Relaxed structures from a DFT study of an O vacancy near the interface of amorphous Al2O3 on amorphous InGaZn4O7

They can include metastable forms and reference structures, such as a clean host or a free molecule. Learned potentials proposed many of the starting structures, and made any amorphous part.

A periodic cell (Al104Ga22In22O309Zn88, charge +1, net moment 1 μB), relaxed in HSE06:
545
Lattice="11 11 0 -11 11 0 0 0 25.5228" pbc="T T T"
Zn 3.579 4.402 0.03
Al -7.378 12.337 0.022
Al 3.617 12.323 0.033
Zn 3.606 15.322 0.093
Zn 0.559 1.331 0.156
O -2.444 7.747 0.161
Zn 0.56 12.34 0.192
O -5.429 14.917 0.172
O 5.547 14.857 0.174
Zn 2.41 17.847 0.156
O -2.435 18.713 0.243
Al -0.303 4.581 0.33
Zn 4.981 8.864 0.338
Al -0.302 15.596 0.319
Zn 2.218 6.994 0.373
Zn -0.493 7.9 0.417
Zn -5.886 8.615 0.358
Zn -0.412 18.912 0.445
Ga -4.369 11.469 0.492
Ga 6.652 11.465 0.513
O -4.011 9.701 0.562
O 6.932 9.65 0.614
In -3.463 16.663 0.603
In -3.419 5.813 0.662
O -7.788 8.79 0.721
O 3.133 8.887 0.779
O 3 5.622 1.409
O -4.986 7.178 1.423
Zn -2.346 13.175 1.437
Zn 8.62 13.291 1.411
O 3.006 16.603 1.419
O -7.019 12.858 1.673
O 3.962 12.859 1.682
O -0.557 1.547 1.805
O -0.525 12.544 1.841
O -3.152 14.847 2.039
O -3.211 3.975 2.065
O -0.119 4.472 2.113
O 0.876 7.597 2.088
In -3.243 8.44 2.103
In 7.827 8.468 2.135
O -4.141 12.31 2.105
O 6.889 12.338 2.099
O -0.191 15.55 2.11
O 0.832 18.643 2.138
In -5.244 14.175 2.25
Zn 4.451 6.578 2.322
In 5.742 14.187 2.291
Zn 4.47 17.512 2.395
O -2.326 6.583 2.545
Zn -8.588 8.889 2.541
Zn 1.349 16.759 2.52
O -3.219 17.439 2.545
Zn 1.365 5.701 2.574
Zn 2.342 8.915 2.646
Zn -0.238 10.888 2.833
Zn 10.728 10.896 2.757
O -1.456 9.368 2.929
O -9.299 10.67 3.029
O 1.705 10.709 3.029
Ga -7.925 11.975 3.033
O -1.417 20.312 2.957
Zn 0.348 2.79 3.146
Ga 3.065 11.983 3.062
Zn 0.32 13.836 3.152
O -6.058 15.931 3.22
O 4.844 15.856 3.326
Zn -0.509 7.697 3.536
In -2.039 4.825 3.644
O -7.206 7.919 3.615
O 3.831 7.932 3.601
O -4.045 9.562 3.624
O 7.008 9.61 3.631
In -2.135 15.828 3.601
Zn -0.329 18.82 3.701
O 2.201 2.46 3.775
O 4.43 11.052 3.847
O 2.179 13.489 3.773
O -6.605 11.024 3.852
Zn -4.705 11.623 3.857
Zn 6.348 11.668 3.885
O -5.48 13.58 4.34
O 2.005 5.46 4.429
Zn 5.328 8.957 4.435
O 5.677 13.544 4.354
O 1.923 16.527 4.421
Zn -5.692 8.914 4.46
In 3.509 3.875 4.573
Ga -2.365 10.003 4.573
Ga 8.676 10.031 4.614
O -0.771 3.377 4.687
O 10.299 11.172 4.744
O -0.807 14.422 4.676
In 3.361 14.921 4.669
Zn -5.245 5.695 4.842
O 0.943 8.373 4.848
O -0.736 11.151 4.798
Zn -5.171 16.757 4.758
O -1.104 17.327 4.809
O -0.986 6.276 5.004
O 0.97 19.438 5.026
Zn 2.634 7.316 5.074
Zn -9.913 10.399 5.095
Zn 2.642 18.341 5.108
O -3.403 5.044 5.28
Zn 0.964 10.3 5.32
O -3.34 11.417 5.339
O -3.396 16.009 5.318
O 7.713 11.423 5.392
O -4.679 7.359 5.569
O 6.394 7.396 5.551
In 0.431 4.817 5.726
O -2.066 8.589 5.712
Zn -6.75 11.467 5.74
Zn 4.268 11.473 5.734
In 0.338 15.886 5.692
O -2.003 19.638 5.765
Zn -1.554 1.574 5.93
Ga -2.897 6.863 5.908
Zn -1.592 12.544 5.935
Ga -2.841 17.885 5.892
O 4.676 4.698 6.03
O 4.634 15.623 6.088
O -5.906 9.749 6.197
O 5.114 9.751 6.188
O -8.6 11.219 6.231
O 2.416 11.245 6.212
In -4.559 14.246 6.185
In 6.467 14.22 6.192
In -0.265 7.899 6.579
O 1.786 14.627 6.631
O 1.826 3.585 6.691
In -0.252 19.04 6.748
O 3.26 7.748 6.844
O -7.731 7.736 6.878
Zn -4.37 10.823 6.915
Zn 6.643 10.822 6.933
O -5.637 12.474 7.011
O 5.383 12.463 7.022
Zn 1.519 12.695 7.012
Zn 1.535 1.67 7.066
O -2.826 13.45 7.142
Zn 5.358 8.15 7.232
O 8.207 13.472 7.156
Zn -5.661 8.157 7.264
O 0.58 6.154 7.418
O 0.715 9.498 7.41
O 0.537 17.182 7.372
Zn -8.228 9.594 7.485
Zn 2.779 9.598 7.454
O -0.292 1.48 7.603
O -0.296 12.486 7.583
O -2.244 6.933 7.714
O -2.21 17.955 7.712
O 0.791 20.448 7.712
Zn 4.682 5.147 7.927
Zn 4.691 16.128 7.975
Zn 2.339 6.795 8.229
O -4.765 15.05 8.189
O 6.263 15.054 8.187
Zn 2.325 17.806 8.252
O -4.233 9.643 8.439
Ga 1.982 3.847 8.543
O -5.386 6.759 8.549
O 5.616 6.767 8.531
O 6.768 9.641 8.454
Zn -1.298 13.869 8.541
Ga 1.962 14.857 8.497
Zn -1.289 2.875 8.559
Zn 0.044 10.841 8.63
Zn -6.753 12.203 8.591
Zn 4.239 12.206 8.577
Zn 0.046 21.893 8.716
Zn -4.003 13.387 8.808
Zn 7.008 13.387 8.817
Zn -3.686 5.638 8.853
O -7.147 10.318 8.943
O 3.841 10.321 8.921
O -8.434 13.132 8.92
O 2.554 13.144 8.868
Zn -3.707 16.629 8.851
Zn -0.738 5.728 8.962
Zn -0.759 16.731 8.954
O 3.135 5.137 9.109
In -2.664 8.524 9.148
O 3.109 16.133 9.097
In 8.336 8.535 9.176
O -2.22 15.48 9.334
O 0.406 4.023 9.434
O -2.204 4.484 9.353
O 0.392 15.034 9.4
O -1.484 10.139 9.685
O 9.503 10.152 9.728
O 2.346 7.767 9.836
O -5.301 12.417 9.937
O 5.69 12.417 9.933
O 2.391 18.726 9.89
Zn -5.297 10.247 10.096
Zn 5.703 10.257 10.096
O -2.428 13.055 10.076
O 8.57 13.058 10.093
O 1.179 10.974 10.235
O -0.542 7.138 10.268
O -9.82 10.998 10.317
O -0.538 18.134 10.264
O -3.453 7.101 10.417
Zn -5.466 7.284 10.411
Zn 5.533 7.287 10.396
O -3.454 18.092 10.415
In -8.149 9.623 10.705
In 2.853 9.625 10.69
Ga -2.425 11.381 10.816
Ga 8.562 11.393 10.853
In -8.833 12.71 11.016
In 2.148 12.702 10.961
Ga -2.57 3.692 11.122
Ga 1.099 7.274 11.06
Ga -2.57 14.685 11.112
Ga 1.096 18.271 11.074
Zn 3.484 5.115 11.231
O 4.763 8.85 11.236
Zn 3.469 16.115 11.232
O -6.232 8.851 11.251
Zn 0.415 4.41 11.401
Zn -0.206 9.98 11.394
O -3.806 10.38 11.356
O 7.176 10.39 11.377
Ga -5.583 13.474 11.404
Ga 5.404 13.484 11.395
O -4.386 14.9 11.359
O 6.609 14.902 11.359
Zn 0.413 15.405 11.378
Zn -0.213 20.994 11.438
O -7.279 14.195 11.517
O 3.701 14.189 11.472
Zn -2.008 6.962 11.735
Zn -2.007 17.958 11.736
O -7.489 11.323 11.824
O 3.48 11.327 11.814
O -1.394 15.94 11.841
O -1.393 4.944 11.855
O 4.956 6.154 11.943
O 1.721 5.784 12.046
O -6.054 6.145 11.95
O 1.208 8.823 12.04
O 0.731 13.66 12.143
O 1.706 16.772 12.056
O 1.2 19.819 12.054
O 0.735 2.671 12.177
O -1.201 11.433 12.163
O 9.779 11.439 12.208
O -1.584 8.658 12.65
O -1.587 19.654 12.657
Zn -4.531 5.303 12.789
Zn -4.526 16.303 12.784
O -2.54 2.651 12.9
O -2.53 13.644 12.892
Zn -6.266 7.854 12.986
Zn 4.735 7.86 12.979
Zn -3.247 9.588 13.026
Zn 7.753 9.587 13.036
Ga -0.809 1.995 13.149
O -5.355 12.633 13.138
O 5.627 12.641 13.133
Ga -0.804 12.977 13.118
Al -6.867 11.538 13.428
Al 4.114 11.542 13.416
O -3 6.242 13.62
O -2.994 17.239 13.616
Zn 0.031 8.583 13.692
Zn 0.027 19.58 13.707
Zn -1.334 5.291 13.809
Zn -1.327 16.285 13.799
O 3.015 7.543 13.887
O 3.011 18.539 13.889
Al 2.016 6.081 14.039
Al 2.013 17.075 14.037
O -4.655 8.33 14.108
O 6.344 8.329 14.105
Ga -3.876 13.426 14.119
Ga 7.115 13.424 14.122
Zn 1.567 13.701 14.146
Zn -6.688 14.264 14.079
Zn 4.313 14.254 14.095
Zn 1.574 2.693 14.164
O 2.728 4.439 14.239
O 0.232 6.673 14.24
O 2.733 15.435 14.237
O 0.231 17.672 14.244
O -6.77 9.99 14.347
O 4.228 9.994 14.336
O -7.802 12.669 14.286
O 3.185 12.668 14.285
O -4.813 15.069 14.342
O 6.186 15.069 14.347
O 0.201 1.255 14.438
O -0.471 3.737 14.406
O 0.197 12.253 14.421
O -0.448 14.741 14.394
O -3.782 10.638 14.613
O 7.214 10.639 14.619
O 1.242 9.634 14.843
O 1.242 20.633 14.855
Al -3.433 7.319 14.98
Al -8.14 8.926 14.953
Al 2.859 8.929 14.951
Al -3.434 18.316 14.976
Al -5.204 9.762 15.255
Al 5.789 9.764 15.252
Al -10.632 11.006 15.574
Al 0.37 11.007 15.56
O -3.198 12.888 15.77
O 7.795 12.886 15.776
O -1.965 7.831 15.853
O -1.973 18.835 15.853
O 4.348 5.692 16.018
O 1.832 6.019 15.999
O -1.282 10.427 15.966
O 9.715 10.426 15.975
Al -2.871 11.181 15.985
Al 8.125 11.179 15.992
O 4.348 16.689 16.016
O 1.831 17.01 15.999
Al -0.239 3.78 16.12
Al 0.196 6.713 16.064
Al -0.236 14.778 16.112
Al -5.107 15.773 16.06
Al 5.896 15.777 16.063
Al 0.197 17.707 16.065
Al 2.966 4.441 16.15
O -4.187 6.375 16.236
O -6.41 14.246 16.166
O 4.591 14.242 16.168
Al 2.965 15.437 16.15
O -4.183 17.369 16.234
O 1.494 3.264 16.267
O 1.496 14.263 16.267
O -0.892 5.425 16.596
O -7.819 8.411 16.597
O 3.18 8.422 16.597
O -5.667 11.164 16.558
O 5.327 11.163 16.557
O -0.898 16.422 16.588
O -4.643 8.897 16.702
O 6.34 8.892 16.699
O -3.606 4.157 16.984
Al -1.269 8.968 16.971
O -3.607 15.153 16.98
Al -1.274 19.963 16.976
O 0.329 8.194 17.072
O -10.095 11.545 17.076
O 0.914 11.541 17.061
Al -6.161 12.781 17.113
Al 4.839 12.78 17.117
O 0.325 19.187 17.073
O -1.148 13.878 17.247
O -1.153 2.88 17.252
Al 3.498 6.496 17.404
Al 3.503 17.494 17.403
Al 1.618 2.006 17.536
Al -2.451 5.365 17.544
Al 1.617 13.002 17.532
Al -3.037 13.536 17.525
Al 7.961 13.539 17.527
Al -2.458 16.369 17.533
O -3.263 11.007 17.728
O 7.729 10.995 17.734
Al -4.582 7.454 17.794
Al 6.413 7.452 17.792
Al 1.918 8.656 17.832
Al 1.917 19.646 17.828
O 3.064 4.732 17.934
O -7.716 12.53 17.942
O 3.284 12.536 17.948
O 3.074 15.726 17.935
Al -4.919 10.241 17.974
Al 6.072 10.234 17.969
O -4.833 13.333 18.209
O 6.166 13.333 18.213
O -5.987 6.569 18.44
O 5.01 6.568 18.442
O -3.227 6.589 18.572
O 2.408 7.198 18.627
O -3.228 17.592 18.567
O 2.405 18.189 18.623
O -1.515 9.431 18.673
O -1.522 20.424 18.678
O -8.797 10.025 18.842
O 2.204 10.035 18.849
O 1.089 2.942 18.931
O 1.093 13.936 18.932
Al -0.808 3.066 19.104
O -1.834 4.57 19.102
O -5.004 8.819 19.08
O 5.992 8.819 19.082
O -2.208 12.897 19.087
O 8.785 12.89 19.086
Al -0.805 14.075 19.099
O -1.834 15.575 19.092
Al -2.064 11.136 19.234
Al 8.932 11.131 19.24
Al -7.682 11.33 19.243
O -5.922 11.122 19.319
O 5.076 11.12 19.315
Al 3.317 11.339 19.251
Al 2.503 4.184 19.48
Al 2.512 15.176 19.478
Al -5.269 14.098 19.716
Al 5.734 14.096 19.722
O -4.556 4.688 20.057
O 1.135 5.285 20.08
Al -2.823 5.619 20.149
Al -5.813 5.93 20.075
Al 5.185 5.933 20.077
Al -1 8.503 20.067
O -7.065 14.111 20.097
O 3.939 14.102 20.115
O -4.557 15.691 20.054
O 1.144 16.278 20.071
Al -2.827 16.619 20.14
Al -1.007 19.504 20.077
O 0.726 8.408 20.165
O 0.719 19.401 20.168
Al 2.022 6.955 20.333
O -0.325 11.249 20.27
O 10.661 11.237 20.269
Al 2.025 17.947 20.328
Al -9.831 10.138 20.418
Al 1.177 10.142 20.43
O -1.678 6.997 20.466
O -1.686 17.996 20.471
O 3.567 5.578 20.639
Al -5.953 8.638 20.56
Al 5.043 8.637 20.563
O -3.248 10.811 20.553
O 7.755 10.809 20.569
O 3.573 16.573 20.643
Al -4.903 11.343 20.848
Al 6.098 11.337 20.827
O -8.565 11.413 20.784
O 2.451 11.414 20.8
O -0.474 3.007 20.948
O -0.472 14.026 20.947
O -7.685 8.325 20.963
O 3.317 8.33 20.975
O -5.112 13.064 21.14
O 5.899 13.055 21.143
O -5.153 7.151 21.193
O 5.854 7.154 21.196
Al 0.57 4.338 21.421
Al 0.587 15.342 21.42
O -1.483 9.187 21.647
O -5.706 9.983 21.649
Al -0.258 1.406 21.676
O 5.311 9.982 21.651
Al -0.256 12.423 21.669
O -1.505 20.176 21.665
Al -6.762 13.628 21.833
Al 4.264 13.625 21.852
O 2.194 3.745 22.041
O -2.624 5.53 22.022
O -2.631 16.524 22.017
O 1.835 6.636 22.137
O 2.199 14.763 22.066
O 1.834 17.623 22.131
Al -1.975 7.279 22.187
Al -2.6 10.487 22.217
Al 8.386 10.479 22.243
Al -1.986 18.276 22.191
O -10.07 10.078 22.362
O 0.944 10.079 22.374
Al 3.276 5.331 22.497
O -1.764 12.126 22.528
Al 3.292 16.33 22.509
Al -8.657 11.316 22.572
Al 2.346 11.321 22.589
O 9.24 12.1 22.55
Al -8.024 8.069 22.72
Al 2.974 8.06 22.739
O -7.052 12.148 22.766
O 3.968 12.141 22.787
O -6.288 15.073 22.811
O 4.723 15.072 22.824
O 1.066 1.612 22.943
O 1.068 12.626 22.931
O -0.208 4.802 22.959
O -3.367 7.911 23.005
O 7.63 7.871 23.049
O -4.169 11.321 22.982
O 6.83 11.32 23.016
O -0.198 15.806 22.956
Al -5.028 7.207 23.077
Al 5.953 7.213 23.083
O -6.797 6.83 23.171
O 4.204 6.816 23.159
Al -2.034 4.572 23.338
O -0.566 7.483 23.264
Al -2.019 15.55 23.304
O -0.581 18.482 23.273
Al -0.404 9.301 23.354
Al -5.934 10.559 23.368
Al 5.067 10.572 23.358
O -3.44 14.368 23.402
O 7.566 14.365 23.414
Al -0.402 20.3 23.366
O -7.747 9.843 23.466
O 3.263 9.834 23.474
Al -3.104 12.642 23.55
Al 0.82 6.35 23.646
Al 7.901 12.646 23.559
Al 0.8 17.356 23.627
Al 1.656 3.266 23.769
Al 1.661 14.264 23.778
O -2.055 9.941 23.883
O 8.931 9.908 23.917
Al -4.96 15.199 23.974
Al 6.051 15.208 24.006
O 2.279 5.084 24.078
O -5.245 8.861 24.069
O 5.756 8.852 24.089
O 2.304 16.107 24.109
O -4.473 5.871 24.218
O 1.934 7.867 24.211
O -4.505 16.875 24.247
O 1.912 18.884 24.173
Al -3.306 8.873 24.538
Al 7.695 8.825 24.574
O -7.968 13.741 24.764
O 3.034 13.723 24.756
Al -8.882 9.561 24.98
Al 2.075 9.574 24.968
O 0.404 3.163 25.093
O -1.917 4.73 25.12
O 0.269 9.53 25.067
O 5.035 11.332 25.115
O -5.956 11.399 25.064
O 0.42 14.174 25.112
O -1.9 15.738 25.079
O 0.293 20.544 25.074
O -2.993 12.442 25.269
O 8.022 12.425 25.278
O 0.345 6.151 25.414
O 2.16 11.324 25.44
O 0.372 17.161 25.417
O -8.818 11.305 25.504
